Relaxed surfaces of TbAs4La2Au2 (C2/m)

Miller indices refer to the conventional cell with roughly a = 7.5 Å, b = 4.3 Å, c = 14.0 Å, beta = 107.8°. A slab's termination, or an adsorbate's site, needn't be the most stable one. Unless it was free, the lattice is the bulk crystal's, which may come from another functional.

A (001) slab (4 As, 2 Au, 2 La and 1 Tb atoms), relaxed in r2SCAN:
9
Lattice="4.3249 0 0 2.1604 3.7467 0 0 0 27.1419" pbc="T T F"
Au 4.322 2.497 7.941
As 6.484 3.746 8.206
La 2.161 1.248 10.126
As 4.323 2.498 11.949
Tb 0 0 13.571
As 2.162 1.249 15.193
La 4.325 2.499 17.015
As 0.001 0.001 18.936
Au 2.164 1.25 19.201
